Relaxed structures from a DFT study of the reaction GeH2(g) → GeH2* (addition to dangling bonds; the Ge atom bridges the two sites) at the two atoms of one dimer (bare Si and bare Si) on otherwise Cl-covered Si(001)-2×1

They can include metastable forms, forms that only their symmetry keeps from distorting, and reference structures, such as a clean host or a free molecule. Many lattices were held, and may come from another functional. Learned potentials proposed many of the starting structures, and made any amorphous part.

A slab (14 Cl, 1 Ge, 34 H and 112 Si atoms), relaxed in r2SCAN+rVV10 with the first 64 atoms held:
161
Lattice="15.3748 0 0 0 15.3748 0 0 0 27.5" pbc="T T F"
H 1.922 0.789 6
H 5.766 0.789 6
H 9.609 0.789 6
H 13.453 0.789 6
H 1.922 3.055 6
H 5.766 3.055 6
H 9.609 3.055 6
H 13.453 3.055 6
H 1.922 4.633 6
H 5.766 4.633 6
H 9.609 4.633 6
H 13.453 4.633 6
H 1.922 6.899 6
H 5.766 6.899 6
H 9.609 6.899 6
H 13.453 6.899 6
H 1.922 8.476 6
H 5.766 8.476 6
H 9.609 8.476 6
H 13.453 8.476 6
H 1.922 10.742 6
H 5.766 10.742 6
H 9.609 10.742 6
H 13.453 10.742 6
H 1.922 12.32 6
H 5.766 12.32 6
H 9.609 12.32 6
H 13.453 12.32 6
H 1.922 14.586 6
H 5.766 14.586 6
H 9.609 14.586 6
H 13.453 14.586 6
Si 1.922 1.922 6.968
Si 5.766 1.922 6.968
Si 9.609 1.922 6.968
Si 13.453 1.922 6.968
Si 1.922 5.766 6.968
Si 5.766 5.766 6.968
Si 9.609 5.766 6.968
Si 13.453 5.766 6.968
Si 1.922 9.609 6.968
Si 5.766 9.609 6.968
Si 9.609 9.609 6.968
Si 13.453 9.609 6.968
Si 1.922 13.453 6.968
Si 5.766 13.453 6.968
Si 9.609 13.453 6.968
Si 13.453 13.453 6.968
Si 0 1.922 8.327
Si 3.844 1.922 8.327
Si 7.687 1.922 8.327
Si 11.531 1.922 8.327
Si 0 5.766 8.327
Si 3.844 5.766 8.327
Si 7.687 5.766 8.327
Si 11.531 5.766 8.327
Si 0 9.609 8.327
Si 3.844 9.609 8.327
Si 7.687 9.609 8.327
Si 11.531 9.609 8.327
Si 0 13.453 8.327
Si 3.844 13.453 8.327
Si 7.687 13.453 8.327
Si 11.531 13.453 8.327
Si 3.875 0 9.683
Si 7.658 0 9.684
Si 11.559 0 9.684
Si 15.343 0 9.683
Si 3.875 3.843 9.682
Si 7.654 3.841 9.677
Si 11.564 3.841 9.677
Si 15.344 3.843 9.683
Si 3.877 7.687 9.685
Si 7.663 7.687 9.689
Si 11.553 7.687 9.689
Si 15.34 7.687 9.686
Si 3.874 11.531 9.682
Si 7.654 11.534 9.678
Si 11.563 11.534 9.677
Si 15.343 11.531 9.683
Si 9.609 3.837 10.945
Si 9.609 11.538 10.946
Si 1.922 -0.001 10.96
Si 9.609 0 10.966
Si 1.922 3.843 10.96
Si 1.921 7.688 10.96
Si 9.608 7.688 10.985
Si 1.921 11.531 10.96
Si 5.766 0 11.117
Si 13.451 0 11.117
Si 5.766 3.844 11.114
Si 13.451 3.844 11.115
Si 5.77 7.687 11.121
Si 13.446 7.688 11.121
Si 5.766 11.53 11.115
Si 13.45 11.531 11.115
Si 1.922 1.921 12.28
Si 9.609 1.926 12.28
Si 9.607 5.742 12.28
Si 1.922 5.766 12.281
Si 1.921 9.609 12.281
Si 9.606 9.633 12.282
Si 9.607 13.449 12.28
Si 1.921 13.452 12.281
Si 5.765 1.923 12.512
Si 13.451 1.923 12.513
Si 5.769 5.762 12.517
Si 13.446 5.762 12.516
Si 5.767 9.613 12.516
Si 13.443 9.612 12.517
Si 5.763 13.452 12.512
Si 13.449 13.452 12.512
Si 0.092 1.922 13.76
Si 3.75 1.921 13.762
Si 7.78 1.92 13.762
Si 11.436 1.918 13.764
Si 7.787 5.744 13.764
Si 11.428 5.742 13.765
Si 0.091 5.764 13.759
Si 3.75 5.766 13.762
Si 0.089 9.61 13.758
Si 3.749 9.611 13.762
Si 7.785 9.628 13.764
Si 11.426 9.628 13.768
Si 0.09 13.453 13.759
Si 3.748 13.452 13.764
Si 7.779 13.454 13.762
Si 11.434 13.452 13.765
Si 8.391 7.686 14.912
Si 10.827 7.684 14.917
Si 0.71 -0.001 14.971
Si 3.128 0 14.975
Si 8.398 -0.001 14.97
Si 0.711 3.843 14.971
Si 3.129 3.844 14.972
Si 8.399 3.833 14.983
Si 10.816 3.831 14.984
Si 0.707 7.688 14.969
Si 3.128 7.688 14.973
Si 0.708 11.531 14.97
Si 3.126 11.531 14.975
Si 8.395 11.539 14.983
Si 10.813 11.54 14.986
Si 10.815 15.373 14.973
Cl 3.827 0.001 16.91
Cl 7.691 0.001 16.903
Cl 11.513 0.003 16.91
Cl 0.005 3.841 16.904
Cl 3.832 3.842 16.907
Cl 7.687 3.857 16.919
Cl 11.525 3.856 16.921
Cl 3.852 7.69 16.903
Cl 15.344 7.688 16.894
Cl 0 11.531 16.903
Cl 3.819 11.532 16.913
Cl 7.676 11.515 16.916
Cl 11.521 11.524 16.924
Cl 15.372 15.372 16.902
Ge 9.606 7.697 16.953
H 9.602 9.004 17.731
H 9.603 6.433 17.798
